Relaxed structures: SrMoF6

In SrMoF6, every Sr atom was replaced by Ca or Pb. Each began in the structure of SrMoF6, and the atoms and the lattice relaxed within its symmetry.

SrMoF6 (R-3m), spin-polarized, unstable to distortion according to a learned potential, relaxed in PBEsol (Quantum ESPRESSO):
{"group": "R-3m", "cell": {"a": 7.221, "c": 7.158}, "sites": [["F", "18h", 0.0886, 0.5443, 0.3354], ["Mo", "3b", 0, 0, 0.5], ["Sr", "3a", 0, 0, 0]]}

CaMoF6 (R-3m), spin-polarized, unstable to distortion according to a learned potential, relaxed in PBEsol (Quantum ESPRESSO):
{"group": "R-3m", "cell": {"a": 7.009, "c": 7.125}, "sites": [["Ca", "3a", 0, 0, 0], ["F", "18h", 0.0811, 0.5406, 0.3355], ["Mo", "3b", 0, 0, 0.5]]}

PbMoF6 (R-3m), spin-polarized, unstable to distortion according to a learned potential, relaxed in PBEsol (Quantum ESPRESSO):
{"group": "R-3m", "cell": {"a": 7.276, "c": 7.186}, "sites": [["F", "18h", 0.0913, 0.5456, 0.3357], ["Mo", "3b", 0, 0, 0.5], ["Pb", "3a", 0, 0, 0]]}

CaMoF6 (R-3m), held on the lattice of SrMoF6, spin-polarized, relaxed in r2SCAN (VASP):
{"group": "R-3m", "cell": {"a": 7.247, "c": 7.165}, "sites": [["Ca", "3a", 0, 0, 0], ["F", "18h", 0.0847, 0.5424, 0.3337], ["Mo", "3b", 0, 0, 0.5]]}

CaMoF6 (R-3m), held on the lattice of SrMoF6, spin-polarized, relaxed in PBEsol (Quantum ESPRESSO):
{"group": "R-3m", "cell": {"a": 7.22, "c": 7.158}, "sites": [["Ca", "3a", 0, 0, 0], ["F", "18h", 0.086, 0.543, 0.334], ["Mo", "3b", 0, 0, 0.5]]}
